Relaxed structures from a DFT study of these cases:
- an O vacancy near the interface of amorphous SiO2 on amorphous InGaZnO4
- an O vacancy with added 2 H near the interface of amorphous SiO2 on amorphous InGaZnO4

They can include metastable forms and reference structures, such as a clean host or a free molecule. Learned potentials proposed many of the starting structures, and made any amorphous part.

A periodic cell (Ga20H2In20O149Si35Zn20), relaxed in r2SCAN:
246
Lattice="11 0 0 0 11 0 0 0 26.3236" pbc="T T T"
O 6.882 4.545 0.022
Si 9.331 10.082 0.098
O 4.751 10.292 0.081
O 7.636 9.969 0.154
O 6.729 1.892 0.434
O 9.771 0.552 0.451
O 1.548 7.479 0.521
Zn 8.847 2.147 0.635
O 4.643 3.754 0.594
Zn 0.456 5.786 0.589
Ga 6.295 0.151 0.729
O 2.161 2.504 0.732
O 2.093 10.427 0.81
In 5.412 5.805 0.946
O 9.551 6.029 0.999
O 6.646 7.482 1.17
O 10.006 9.035 1.167
In 8.643 7.575 1.913
Ga 0.924 8.729 1.899
Zn 3.006 3.884 1.977
In 1.899 1.007 2.197
O 9.05 3.248 2.197
O 1.074 4.742 2.197
O 6.075 10.78 2.491
O 4.311 5.414 2.688
Zn 4.63 9.378 2.686
O 2.715 8.46 2.828
Ga 10.699 3.627 2.869
O 10.962 7.485 3.086
O 0.739 10.252 3.137
O 6.013 2.854 3.164
O 0.454 2.026 3.323
O 3.522 10.931 3.308
O 3.149 2.539 3.432
Zn 7.869 2.501 3.492
Zn 3.67 7.001 3.747
O 8.175 8.557 3.684
Ga 5.57 4.521 3.788
O 7.032 5.643 3.907
Zn 0.815 5.923 3.905
Zn 7.413 10.294 3.875
In 5.044 1.209 3.992
Ga 2.258 9.849 4.146
O 8.567 0.833 4.237
O 5.145 8.225 4.242
O 10.376 4.547 4.502
In 10.655 0.617 4.654
In 9.977 8.194 4.795
O 2.429 6.149 4.941
Zn 6.838 7.412 4.872
Ga 2.571 2.223 5.162
O 6.16 10.892 5.274
O 1.772 0.567 5.374
O 4.782 4.602 5.448
In 8.416 4.96 5.376
O 7.308 3.167 5.568
O 2.667 9.015 5.701
O 10.615 9.849 5.772
O 4.277 1.908 5.896
O 8.608 6.979 5.864
Zn 5.028 9.314 5.95
O 0.21 7.017 6.105
O 10.133 1.873 6.301
O 1.882 3.573 6.26
Zn 10.889 3.667 6.325
Ga 3.172 4.992 6.288
In 7.947 1.253 6.354
Ga 1.914 7.534 6.518
Ga 5.648 3.518 6.725
O 6.211 7.929 6.915
In 1.994 10.494 7.235
O 9.468 4.784 7.276
O 3.042 6.401 7.449
O 8.188 10.494 7.432
Ga 10.019 6.636 7.505
Ga 4.516 0.968 7.627
O 6.146 1.831 7.589
O 6.608 4.926 7.641
Zn 10.055 9.833 7.643
O 4.259 10.146 7.556
Ga 7.525 8.822 7.835
O 4.018 3.91 7.891
O 2.756 1.267 8.156
O 1.597 8.629 8.184
Zn 10.379 1.671 8.336
O 9.222 8.131 8.29
O 8.504 2.23 8.421
Ga 2.413 3.029 8.437
Zn 5.668 6.611 8.365
O 0.332 0.006 8.458
Ga 7.978 4.036 8.569
O 0.577 3.259 8.728
O 0.38 6.166 8.77
Ga 6.821 1.476 9.377
In 2.301 6.964 9.407
O 4.366 7.627 9.505
O 6.84 9.088 9.541
Ga 10.789 4.679 9.641
O 5.041 0.719 9.67
In 4.764 9.615 9.698
Zn 4.851 4.108 9.834
O 6.634 3.305 9.894
O 8.957 4.904 9.893
Zn 0.974 9.65 9.986
O 3.149 3.02 10.225
O 6.287 6.101 10.428
O 3.498 5.552 10.582
O 2.881 10.113 10.746
O 7.702 0.707 10.793
In 8.396 9.637 10.787
O 10.348 10.319 10.835
In 3.196 1.121 10.996
O 1.413 7.995 11.104
Ga 7.951 5.849 11.183
O 0.53 4.971 11.309
Ga 4.788 6.719 11.335
O 9.809 2.505 11.382
Zn 2.351 4.252 11.48
O 8.992 7.296 11.627
Ga 10.616 0.887 11.806
In 7.769 2.662 11.751
O 1.316 1.565 11.958
O 4.77 8.469 12.086
O 5.747 2.522 12.341
In 0.152 6.896 12.352
O 7.679 4.625 12.526
Zn 10.551 3.841 12.604
O 7.562 9.525 12.672
In 2.72 8.901 12.751
O 3.642 1.142 13.083
O 4.582 5.673 13.109
O 9.945 0.041 13.379
O 2.434 4.134 13.391
O 2.209 6.833 13.41
Si 5.148 1.579 13.549
Zn 8.494 7.96 13.463
Ga 5.779 9.283 13.499
Zn 7.95 0.231 13.581
O 10.255 5.494 13.649
O 5.978 0.178 13.669
O 10.373 8.364 13.7
O 1.363 10.105 13.756
In 6.071 4.226 13.892
Si 3.105 5.555 13.895
In 1.916 2.062 13.98
O 8.23 2.115 13.967
O 10.861 2.652 14.104
Si 10.824 9.863 14.134
O 6.837 7.999 14.456
O 4.096 9.312 14.521
O 5.162 2.583 14.792
Si 9.475 2.538 14.951
Si 9.843 5.435 15.221
O 6.741 5.454 15.326
H 4.778 7.088 15.302
O 9.129 4.013 15.527
O 3.289 5.443 15.499
Si 6.202 6.926 15.525
H 9.003 6.593 15.556
O 10.336 10.003 15.687
O 2.163 2.217 15.956
O 0.183 5.523 16.124
Si 4.029 9.817 16.083
O 9.713 1.523 16.183
O 5.384 10.671 16.291
O 2.726 10.704 16.412
O 7.902 10.738 16.575
Si 9.505 10.992 16.656
O 6.451 7.457 17.048
Si 2.483 1.166 17.107
O 4.576 3.848 17.132
Si 3.543 5.068 17.055
O 4.084 8.661 17.207
Si 6.515 0.199 17.295
O 6.37 1.805 17.453
O 2.101 4.769 17.742
Si 0.616 5.409 17.662
O 4.249 6.229 17.944
Si 5.088 7.605 17.921
O 3.804 1.523 17.995
Si 5.035 2.571 17.983
O 1.271 1.095 18.174
O 10.011 10.757 18.162
O 0.642 6.924 18.259
O 10.557 4.527 18.52
O 6.382 10.553 18.777
Si 10.965 0.741 19.026
O 10.053 2.046 19.333
O 5.618 8.104 19.38
O 5.39 3.075 19.489
O 2.606 8.1 19.648
Si 1.164 7.357 19.714
Si 10.317 3.561 19.793
Si 5.795 9.627 19.954
O 0.394 0.026 20.4
O 3.113 3.978 20.449
O 0.147 8.387 20.445
O 4.285 9.994 20.438
O 1.339 6.021 20.598
O 0.638 3.51 20.714
Si 4.693 3.84 20.709
O 9.09 4.102 20.728
O 5.232 5.362 20.889
Si 3.302 8.812 20.935
Si 1.772 4.56 21.108
Si 0.586 9.709 21.295
O 6.692 9.769 21.285
O 4.034 7.652 21.812
O 2.121 9.512 21.784
O 4.935 3.019 22.079
Si 5.007 6.399 22.108
Si 8.806 3.945 22.311
O 6.48 6.945 22.44
O 7.521 3.011 22.566
O 10.733 9.864 22.634
O 1.937 4.699 22.705
Si 6.693 10.35 22.815
O 6.022 0.821 22.903
O 8.888 8.028 22.873
Si 6.084 2.419 23.033
O 10.144 3.398 23.029
O 8.53 5.388 23.066
O 8.264 10.589 23.167
Si 7.846 6.867 23.252
O 4.389 5.55 23.374
Si 9.403 9.48 23.414
Si 2.93 5.045 23.915
O 6.011 9.345 23.857
O 5.768 2.876 24.557
Si 10.568 3.417 24.597
O 2.361 6.331 24.738
O 0.742 2.332 24.829
O 2.975 3.682 24.805
O 7.569 6.917 24.86
O 9.741 9.442 24.986
O 2.998 0.911 25.134
O 2.839 9.073 25.084
O 10.907 4.91 25.185
Si 2.25 2.355 25.439
O 9.136 3.151 25.355
In 8.707 5.251 25.648
Si 2.752 7.564 25.717
In 6.174 8.447 25.657
Si 3.154 10.463 25.904
Si 5.948 3.208 26.126
O 4.304 7.271 26.205

A periodic cell (Ga20H2In20O149Si35Zn20, charge +2), relaxed in r2SCAN:
246
Lattice="11 0 0 0 11 0 0 0 26.3236" pbc="T T T"
O 6.892 4.549 0.003
Si 9.333 10.096 0.123
O 4.733 10.283 0.127
O 7.639 9.983 0.196
O 6.733 1.902 0.416
O 9.789 0.56 0.485
O 1.565 7.476 0.517
Zn 8.85 2.154 0.584
O 4.653 3.76 0.581
Zn 0.471 5.79 0.565
Ga 6.286 0.166 0.728
O 2.156 2.512 0.727
O 2.067 10.415 0.811
In 5.424 5.809 0.925
O 9.569 6.019 1.008
O 6.668 7.477 1.164
O 10.018 9.044 1.185
In 8.658 7.575 1.907
Ga 0.924 8.75 1.871
Zn 3.022 3.888 1.951
In 1.873 1.016 2.179
O 9.081 3.228 2.176
O 1.087 4.749 2.195
O 6.057 10.828 2.5
Zn 4.599 9.42 2.625
O 4.313 5.433 2.679
O 2.702 8.481 2.82
Ga 10.713 3.633 2.856
O 10.973 7.503 3.091
O 0.722 10.275 3.149
O 6.032 2.878 3.187
O 3.496 10.963 3.308
O 0.505 2.066 3.391
Zn 7.877 2.478 3.434
O 3.177 2.575 3.441
Zn 3.676 7.024 3.715
O 8.18 8.566 3.688
Ga 5.56 4.543 3.781
Zn 7.401 10.306 3.845
O 7.021 5.665 3.912
Zn 0.831 5.935 3.86
In 5.02 1.245 3.983
Ga 2.25 9.857 4.132
O 8.563 0.84 4.237
O 5.134 8.276 4.205
O 10.37 4.56 4.494
In 10.645 0.616 4.652
Zn 6.832 7.446 4.821
In 9.986 8.195 4.795
O 2.427 6.176 4.944
Ga 2.525 2.239 5.137
In 8.413 4.963 5.342
O 6.169 10.948 5.274
O 1.75 0.584 5.411
O 4.778 4.623 5.455
O 7.297 3.186 5.626
O 2.656 9.045 5.699
O 10.568 9.86 5.797
O 4.232 1.931 5.919
O 8.62 6.973 5.878
Zn 5.022 9.38 5.898
O 0.227 7.022 6.129
In 7.903 1.226 6.34
O 10.111 1.862 6.317
O 1.848 3.582 6.278
Zn 10.849 3.658 6.276
Ga 3.147 4.978 6.256
Ga 1.946 7.537 6.48
Ga 5.637 3.511 6.708
O 6.177 7.964 6.85
In 1.957 10.504 7.241
O 9.434 4.775 7.296
O 3.181 6.442 7.41
Ga 9.995 6.636 7.48
O 4.236 10.165 7.542
O 8.102 10.492 7.516
Ga 4.476 0.989 7.623
O 6.11 1.842 7.611
Zn 9.979 9.845 7.644
O 6.499 4.911 7.73
O 3.974 3.933 7.909
Ga 7.485 8.769 7.864
Zn 5.292 6.607 7.997
O 1.609 8.614 8.175
O 2.732 1.264 8.266
Zn 10.366 1.67 8.323
O 9.196 8.112 8.31
O 8.482 2.215 8.436
Ga 2.399 3.054 8.471
Ga 7.957 4.025 8.548
O 0.29 10.976 8.493
O 0.569 3.231 8.819
O 0.378 6.149 8.774
Ga 6.819 1.458 9.361
In 2.271 6.981 9.39
O 4.367 7.621 9.481
O 6.812 9.005 9.589
O 5.035 0.702 9.689
Ga 10.779 4.68 9.653
In 4.746 9.618 9.653
Zn 4.915 4.177 9.785
O 8.939 4.857 9.925
O 6.665 3.264 9.971
Zn 0.915 9.621 9.961
O 3.176 3.067 10.274
O 3.408 5.618 10.603
O 6.192 5.915 10.557
O 2.829 10.094 10.72
O 7.649 0.673 10.815
In 8.333 9.66 10.801
In 3.12 1.114 10.878
O 10.311 10.255 10.909
Ga 7.913 5.894 11.07
O 1.368 7.985 11.118
Ga 4.746 6.759 11.27
O 0.496 4.957 11.373
O 9.77 2.432 11.453
Zn 2.394 4.283 11.541
O 8.986 7.269 11.602
In 7.753 2.589 11.78
Ga 10.59 0.812 11.858
O 1.262 1.597 12.007
O 4.751 8.472 12.065
In 0.131 6.868 12.37
O 5.778 2.544 12.459
Zn 10.765 3.662 12.571
O 7.65 4.694 12.598
In 2.691 8.919 12.695
O 7.53 9.487 12.76
O 3.632 1.033 12.963
O 4.524 5.718 13.125
H 8.422 4.888 13.176
Zn 8.523 7.962 13.395
O 9.927 0.004 13.469
Si 5.086 1.487 13.54
O 2.418 4.159 13.484
O 2.121 6.849 13.459
Ga 5.767 9.21 13.495
O 5.968 0.136 13.699
O 9.96 5.513 13.702
Zn 7.937 0.194 13.771
O 10.376 8.319 13.751
O 1.363 10.093 13.776
In 5.745 4.161 13.918
Si 3.07 5.617 13.94
In 1.975 1.974 14.008
O 8.261 2.115 14.02
O 10.904 2.73 14.206
Si 10.837 9.823 14.195
O 6.879 7.71 14.443
O 4.154 9.16 14.522
O 4.893 2.471 14.788
Si 9.507 2.5 15.011
Si 9.797 5.345 15.29
O 6.595 5.173 15.424
O 3.464 5.611 15.517
O 9.124 3.954 15.676
H 8.695 6.462 15.725
Si 6.975 6.662 15.656
O 10.382 9.938 15.757
O 2.089 1.982 15.984
Si 4.104 9.662 16.09
O 9.787 1.472 16.208
O 0.069 5.726 16.151
O 5.429 10.556 16.291
O 2.789 10.495 16.477
O 7.926 10.741 16.477
Si 9.534 10.95 16.693
Si 2.49 0.966 17.146
O 4.45 3.735 17.069
Si 3.591 5.079 17.058
O 6.64 7.274 17.075
O 4.259 8.419 17.097
Si 6.544 0.168 17.267
O 6.334 1.769 17.385
O 2.087 4.896 17.634
Si 0.6 5.516 17.684
Si 5.245 7.466 17.939
O 3.808 1.403 17.998
Si 4.989 2.506 17.957
O 4.432 6.085 18.018
O 1.292 0.861 18.218
O 9.938 10.729 18.225
O 0.61 7.012 18.286
O 10.575 4.564 18.488
O 6.5 10.521 18.746
Si 10.945 0.695 19.07
O 10.112 2.071 19.25
O 5.778 8.069 19.339
O 5.377 3.075 19.425
O 2.635 8.108 19.617
Si 1.184 7.397 19.743
Si 10.352 3.573 19.764
Si 5.898 9.601 19.93
O 4.368 9.957 20.332
O 3.146 4.019 20.409
O 0.297 0.054 20.497
O 0.193 8.418 20.504
O 1.355 6.026 20.564
O 0.679 3.518 20.667
Si 4.723 3.846 20.676
O 9.122 4.099 20.693
O 5.293 5.355 20.874
Si 3.357 8.828 20.89
Si 1.801 4.572 21.09
O 6.751 9.761 21.277
Si 0.633 9.737 21.358
O 2.206 9.588 21.728
O 4.077 7.655 21.759
O 4.96 3.002 22.031
Si 5.043 6.398 22.09
Si 8.833 3.962 22.283
O 6.504 6.964 22.438
O 7.54 3.041 22.536
O 1.957 4.703 22.684
O 10.851 9.82 22.744
Si 6.771 10.368 22.803
O 6.084 0.831 22.873
O 8.921 8.046 22.867
Si 6.113 2.429 23.003
O 10.173 3.412 22.998
O 8.566 5.41 23.024
O 8.35 10.612 23.119
Si 7.88 6.881 23.237
O 4.403 5.551 23.344
Si 9.453 9.482 23.433
Si 2.949 5.043 23.899
O 6.095 9.379 23.867
O 5.779 2.884 24.527
Si 10.581 3.425 24.571
O 2.384 6.327 24.729
O 0.747 2.335 24.817
O 2.986 3.679 24.79
O 7.601 6.917 24.847
O 9.715 9.439 25.017
O 3.001 0.908 25.149
O 2.845 9.074 25.08
O 10.917 4.915 25.173
O 9.14 3.16 25.316
Si 2.254 2.358 25.429
In 8.724 5.258 25.643
In 6.214 8.446 25.65
Si 2.769 7.561 25.708
Si 3.144 10.458 25.912
Si 5.955 3.216 26.097
O 4.325 7.281 26.194

A periodic cell (Ga20H2In20O149Si35Zn20), relaxed in r2SCAN:
246
Lattice="11 0 0 0 11 0 0 0 26.3236" pbc="T T T"
O 4.753 10.32 0.043
Si 9.318 10.084 0.116
O 7.627 9.999 0.165
O 9.785 0.559 0.409
O 6.735 1.914 0.395
O 1.54 7.5 0.5
Zn 8.851 2.15 0.6
O 4.637 3.762 0.565
Zn 0.471 5.795 0.575
Ga 6.28 0.182 0.719
O 2.143 2.533 0.71
O 2.1 10.465 0.789
In 5.405 5.821 0.942
O 9.574 6.026 1.011
O 6.681 7.469 1.145
O 9.987 9.048 1.194
Ga 0.889 8.728 1.91
Zn 2.993 3.905 1.965
In 8.658 7.553 1.962
In 1.878 1.028 2.18
O 9.048 3.244 2.166
O 1.07 4.759 2.19
O 6.047 10.819 2.477
O 4.283 5.428 2.672
Zn 4.595 9.412 2.651
O 2.659 8.477 2.818
Ga 10.688 3.639 2.85
O 10.921 7.494 3.102
O 0.708 10.276 3.131
O 6.009 2.888 3.152
O 0.461 2.054 3.343
O 3.494 10.954 3.299
O 3.146 2.563 3.423
Zn 7.861 2.505 3.469
Zn 3.644 7.023 3.715
O 8.159 8.568 3.715
Ga 5.554 4.551 3.775
Zn 7.386 10.309 3.848
O 7.018 5.676 3.892
Zn 0.792 5.931 3.898
In 5.015 1.25 3.974
Ga 2.233 9.87 4.135
O 8.554 0.839 4.221
O 5.109 8.259 4.186
O 10.354 4.557 4.489
In 10.632 0.619 4.648
Zn 6.808 7.441 4.838
In 9.964 8.208 4.834
O 2.409 6.173 4.941
Ga 2.523 2.244 5.14
O 6.141 10.939 5.256
O 1.747 0.585 5.383
O 4.772 4.625 5.446
In 8.396 4.968 5.357
O 7.287 3.171 5.587
O 2.653 9.042 5.692
O 10.608 9.866 5.817
O 4.23 1.939 5.905
O 8.606 6.974 5.91
Zn 4.992 9.375 5.889
O 0.217 7.011 6.137
In 7.898 1.218 6.337
O 10.106 1.858 6.316
O 1.838 3.587 6.263
Zn 10.841 3.656 6.285
Ga 3.139 4.977 6.254
Ga 1.937 7.541 6.488
Ga 5.63 3.503 6.701
O 6.152 7.951 6.818
In 1.931 10.51 7.234
O 9.432 4.764 7.306
O 3.175 6.439 7.406
Ga 9.985 6.632 7.5
O 4.218 10.169 7.533
O 8.091 10.467 7.479
Ga 4.467 0.992 7.615
O 6.108 1.829 7.601
O 6.517 4.897 7.705
Zn 9.966 9.85 7.661
Ga 7.47 8.747 7.837
O 3.977 3.93 7.907
Zn 5.291 6.593 7.984
O 2.722 1.272 8.246
O 1.616 8.608 8.18
Zn 10.364 1.671 8.336
O 9.183 8.111 8.332
O 8.472 2.187 8.432
Ga 2.399 3.059 8.485
Ga 7.96 4.006 8.545
O 0.282 10.975 8.513
O 0.566 3.229 8.821
O 0.363 6.157 8.797
Ga 6.818 1.424 9.361
In 2.28 6.954 9.393
O 4.367 7.611 9.477
O 6.782 8.989 9.556
In 4.731 9.618 9.63
O 5.025 0.709 9.686
Ga 10.783 4.676 9.661
Zn 4.919 4.181 9.783
O 8.942 4.809 9.948
Zn 0.936 9.575 9.943
O 6.663 3.244 9.958
O 3.171 3.065 10.286
O 3.442 5.61 10.623
O 6.206 5.897 10.562
O 2.825 10.095 10.739
O 7.64 0.625 10.834
In 8.338 9.575 10.764
In 3.14 1.113 10.892
O 10.332 10.149 10.919
Ga 7.929 5.891 11.065
O 1.391 7.946 11.133
Ga 4.771 6.778 11.252
O 9.777 2.321 11.354
O 0.502 4.921 11.399
Zn 2.434 4.299 11.567
O 8.999 7.274 11.58
In 7.778 2.597 11.733
Ga 10.61 0.721 11.8
O 1.24 1.627 12.042
O 4.765 8.467 12.085
Zn 10.933 3.415 12.414
In 0.135 6.836 12.382
O 5.801 2.538 12.454
O 7.681 4.677 12.6
In 2.689 8.898 12.685
O 7.548 9.448 12.757
O 3.643 1.06 12.994
H 8.466 4.897 13.164
O 4.551 5.725 13.167
Zn 8.556 7.92 13.404
O 9.967 0.019 13.464
Si 5.116 1.495 13.548
O 2.47 4.141 13.515
O 2.125 6.826 13.491
Ga 5.791 9.204 13.496
Zn 7.961 0.204 13.61
O 5.987 0.133 13.694
O 10.409 8.34 13.74
O 9.833 5.653 13.759
O 1.4 10.111 13.807
In 5.801 4.17 13.893
In 1.997 1.975 14.044
O 8.292 2.112 13.981
Si 3.095 5.613 13.963
O 10.925 2.8 14.207
Si 10.864 9.833 14.19
O 6.93 7.708 14.5
O 4.189 9.153 14.551
O 4.961 2.477 14.805
Si 9.522 2.513 14.977
Si 9.758 5.355 15.316
O 6.582 5.169 15.459
O 3.455 5.631 15.554
O 9.111 3.945 15.681
Si 6.999 6.647 15.697
O 10.396 9.943 15.755
H 8.676 6.441 15.874
O 2.099 1.991 16.028
Si 4.132 9.67 16.1
O 9.805 1.48 16.18
O 0.06 5.707 16.155
O 5.442 10.582 16.313
O 2.814 10.5 16.501
O 7.946 10.744 16.533
Si 9.552 10.964 16.677
O 4.451 3.746 17.098
Si 3.59 5.088 17.078
O 6.641 7.253 17.122
O 4.278 8.441 17.131
Si 2.519 0.967 17.171
Si 6.562 0.182 17.283
O 6.364 1.786 17.412
O 2.084 4.893 17.66
Si 0.599 5.518 17.678
O 3.841 1.405 18.02
Si 5.012 2.517 17.967
Si 5.247 7.468 17.962
O 4.412 6.098 18.054
O 9.981 10.741 18.209
O 1.344 0.859 18.273
O 0.613 7.022 18.273
O 10.569 4.584 18.501
O 6.492 10.536 18.766
Si 10.968 0.698 19.072
O 10.137 2.077 19.238
O 5.395 3.086 19.439
O 5.773 8.075 19.368
O 2.631 8.136 19.61
Si 1.187 7.41 19.726
Si 10.352 3.578 19.762
Si 5.898 9.611 19.942
O 3.142 4.009 20.408
O 4.37 9.97 20.357
O 0.276 0.058 20.512
O 1.372 6.037 20.542
O 0.192 8.421 20.497
O 0.673 3.537 20.675
Si 4.72 3.846 20.683
O 9.107 4.079 20.679
O 5.279 5.358 20.88
Si 3.352 8.839 20.893
Si 1.805 4.586 21.084
O 6.764 9.775 21.279
Si 0.622 9.737 21.363
O 2.197 9.597 21.727
O 4.057 7.655 21.756
O 4.949 2.996 22.033
Si 5.035 6.407 22.092
Si 8.819 3.962 22.273
O 6.495 6.978 22.419
O 7.528 3.038 22.526
O 1.958 4.74 22.672
O 8.91 8.048 22.839
O 10.847 9.806 22.75
Si 6.777 10.368 22.811
O 6.085 0.829 22.878
Si 6.104 2.428 23.009
O 10.156 3.42 22.992
O 8.55 5.42 22.97
O 8.357 10.615 23.125
Si 7.871 6.883 23.223
O 4.402 5.564 23.346
Si 9.446 9.469 23.438
Si 2.939 5.076 23.902
O 6.105 9.36 23.85
O 5.768 2.893 24.521
Si 10.569 3.445 24.569
O 2.376 6.371 24.707
O 0.743 2.359 24.792
O 2.971 3.71 24.779
O 7.6 6.914 24.826
O 9.702 9.395 25.017
O 2.998 0.943 25.105
O 2.836 9.103 25.063
O 10.909 4.937 25.154
O 9.136 3.174 25.321
Si 2.246 2.381 25.42
In 8.711 5.269 25.671
Si 2.754 7.597 25.707
In 6.207 8.458 25.661
Si 3.153 10.496 25.884
Si 5.944 3.227 26.097
O 4.306 7.302 26.194
O 6.87 4.567 26.308

A periodic cell (Ga20H2In20O149Si35Zn20), relaxed in r2SCAN:
246
Lattice="11 0 0 0 11 0 0 0 26.3236" pbc="T T T"
O 4.764 10.314 0.014
Si 9.328 10.086 0.123
O 7.638 10.007 0.16
O 9.804 0.553 0.448
O 6.744 1.917 0.402
O 1.537 7.498 0.494
Zn 8.852 2.136 0.614
O 4.643 3.763 0.574
Zn 0.483 5.787 0.571
Ga 6.278 0.184 0.701
O 2.139 2.53 0.7
O 2.112 10.468 0.774
In 5.409 5.821 0.95
O 9.59 6.006 1.028
O 6.702 7.455 1.136
O 9.986 9.027 1.185
Ga 0.862 8.718 1.909
Zn 2.982 3.908 1.952
In 8.667 7.535 1.974
In 1.847 1.027 2.158
O 9.033 3.254 2.163
O 1.061 4.76 2.196
O 6.009 10.822 2.452
Zn 4.547 9.421 2.619
O 4.253 5.44 2.663
O 2.611 8.478 2.815
Ga 10.665 3.654 2.856
O 5.976 2.905 3.136
O 10.887 7.496 3.116
O 0.673 10.288 3.104
O 3.457 10.95 3.288
O 0.455 2.075 3.354
O 3.121 2.555 3.387
Zn 7.828 2.538 3.46
Zn 3.6 7.027 3.708
O 8.141 8.575 3.706
Ga 5.521 4.563 3.77
Zn 7.352 10.313 3.809
In 4.974 1.262 3.94
O 6.983 5.694 3.878
Zn 0.766 5.932 3.894
O 5.066 8.271 4.149
Ga 2.189 9.88 4.128
O 8.522 0.847 4.175
O 10.312 4.58 4.486
In 10.593 0.618 4.616
Zn 6.767 7.465 4.802
O 2.369 6.183 4.947
In 9.932 8.204 4.854
Ga 2.451 2.243 5.088
O 6.109 10.949 5.215
O 1.701 0.572 5.356
O 4.72 4.632 5.433
In 8.355 5.01 5.361
O 7.259 3.198 5.558
O 2.594 9.036 5.682
Zn 4.953 9.393 5.844
O 10.584 9.875 5.812
O 4.157 1.941 5.853
O 8.555 7.016 5.936
O 1.776 3.585 6.212
Ga 3.081 4.955 6.246
O 0.179 7.019 6.178
In 7.863 1.225 6.274
O 10.062 1.857 6.286
Zn 10.788 3.665 6.283
Ga 1.907 7.537 6.498
Ga 5.584 3.514 6.68
O 6.097 7.962 6.765
In 1.856 10.496 7.214
O 9.389 4.798 7.305
O 3.132 6.417 7.41
O 8.033 10.474 7.439
Ga 4.382 0.989 7.538
O 6.044 1.802 7.488
O 4.173 10.16 7.492
O 6.478 4.942 7.632
Ga 9.97 6.646 7.556
Zn 9.907 9.873 7.639
Ga 7.428 8.733 7.783
O 3.919 3.91 7.892
Zn 5.237 6.577 7.889
O 2.655 1.26 8.193
O 1.617 8.6 8.207
Zn 10.306 1.671 8.305
O 8.416 2.231 8.381
O 9.148 8.143 8.355
Ga 2.344 3.032 8.488
Ga 7.908 4.057 8.492
O 0.223 10.971 8.512
O 0.509 3.228 8.783
O 0.324 6.141 8.858
Ga 6.73 1.394 9.205
In 2.273 6.923 9.411
O 4.396 7.554 9.449
O 6.744 8.992 9.5
O 4.962 0.71 9.624
In 4.694 9.602 9.573
Ga 10.744 4.636 9.709
O 6.519 3.234 9.803
Zn 4.796 4.165 9.843
O 8.889 4.717 9.965
Zn 0.936 9.595 9.962
O 3.088 3.056 10.29
O 7.635 0.627 10.622
In 8.363 9.624 10.61
O 3.447 5.593 10.706
O 2.852 10.083 10.739
O 6.28 5.826 10.816
In 3.171 1.103 10.935
O 10.344 10.171 10.97
O 1.423 7.952 11.133
Ga 4.822 6.799 11.204
Ga 8.001 5.702 11.32
In 7.768 2.605 11.398
O 0.411 4.88 11.449
O 9.79 2.315 11.499
Zn 2.288 4.266 11.577
O 9.073 7.139 11.662
Ga 10.666 0.754 11.86
O 1.331 1.498 12.039
O 4.779 8.487 12.042
In 0.167 6.862 12.381
O 6.005 2.493 12.517
O 8.108 4.334 12.635
O 7.573 9.485 12.591
Zn 10.225 3.834 12.662
In 2.715 8.889 12.695
O 3.713 1.211 13.035
O 4.512 5.922 13.257
Zn 8.589 8.033 13.318
Ga 5.823 9.238 13.419
O 10.002 0.041 13.534
O 2.491 4.182 13.528
O 2.099 6.85 13.523
O 6.032 0.103 13.647
Zn 8.007 0.185 13.564
Si 5.211 1.513 13.568
O 10.142 5.596 13.816
O 10.416 8.354 13.781
O 1.434 10.079 13.835
H 5.277 5.833 13.866
In 1.951 2.069 13.974
Si 3.049 5.637 14.026
O 10.897 2.813 14.241
Si 10.902 9.834 14.234
O 8.294 1.987 14.348
In 6.852 3.582 14.264
O 4.24 9.18 14.522
O 7.017 7.955 14.551
O 5.288 2.382 14.914
O 6.431 5.418 15.034
Si 9.626 2.462 15.158
Si 9.849 5.34 15.33
O 3.395 5.669 15.612
Si 7.038 6.75 15.6
O 9.071 3.966 15.695
H 8.675 6.424 15.752
O 10.468 9.956 15.81
O 2.192 1.997 15.955
Si 4.218 9.691 16.072
O 0.072 5.666 16.267
O 5.535 10.598 16.303
O 9.985 1.497 16.382
O 2.899 10.505 16.504
O 8.045 10.787 16.623
Si 9.652 10.949 16.78
Si 2.58 0.988 17.121
O 4.536 3.792 17.088
Si 3.606 5.096 17.112
O 6.679 7.112 17.101
O 4.386 8.439 17.078
Si 6.625 0.21 17.304
O 6.435 1.819 17.44
O 2.12 4.851 17.733
Si 0.636 5.481 17.774
Si 5.301 7.45 17.944
O 3.89 1.439 17.985
Si 5.061 2.542 17.961
O 4.411 6.121 18.086
O 1.395 0.9 18.22
O 0.637 6.997 18.334
O 10.091 10.673 18.3
O 10.603 4.534 18.568
O 6.508 10.569 18.785
Si 0.081 0.681 19.105
O 10.199 2.024 19.311
O 5.853 8.079 19.328
O 5.419 3.092 19.445
O 2.664 8.115 19.645
Si 10.391 3.53 19.828
Si 1.214 7.406 19.779
Si 5.938 9.604 19.939
O 3.175 4.035 20.416
O 4.408 9.934 20.366
O 0.48 0.066 20.531
O 0.234 8.434 20.543
O 1.377 6.03 20.594
O 0.713 3.516 20.737
Si 4.747 3.837 20.697
O 9.122 4.033 20.705
O 5.346 5.329 20.913
Si 3.404 8.803 20.925
Si 1.838 4.581 21.118
O 6.804 9.757 21.276
Si 0.707 9.738 21.407
O 4.121 7.617 21.765
O 2.267 9.536 21.803
O 4.947 2.966 22.038
Si 5.099 6.38 22.122
Si 8.827 3.949 22.299
O 6.552 6.969 22.434
O 7.519 3.055 22.558
O 2.008 4.732 22.699
O 8.968 8.054 22.846
O 10.885 9.85 22.763
Si 6.808 10.356 22.806
O 6.108 0.813 22.87
Si 6.104 2.411 23.021
O 10.16 3.389 23.01
O 8.6 5.421 22.978
O 8.386 10.619 23.117
Si 7.931 6.887 23.235
O 4.457 5.548 23.38
Si 9.485 9.486 23.44
O 6.141 9.346 23.846
Si 2.986 5.068 23.927
O 5.751 2.858 24.532
Si 10.582 3.431 24.582
O 2.41 6.361 24.72
O 0.761 2.348 24.782
O 3 3.7 24.794
O 7.657 6.924 24.837
O 9.731 9.422 25.02
O 3.013 0.939 25.089
O 2.84 9.096 25.054
O 10.925 4.925 25.157
O 9.154 3.162 25.34
Si 2.26 2.373 25.414
In 8.724 5.255 25.689
Si 2.764 7.598 25.717
In 6.23 8.451 25.662
Si 3.162 10.492 25.869
Si 5.944 3.224 26.099
O 4.314 7.317 26.216
O 6.864 4.571 26.279
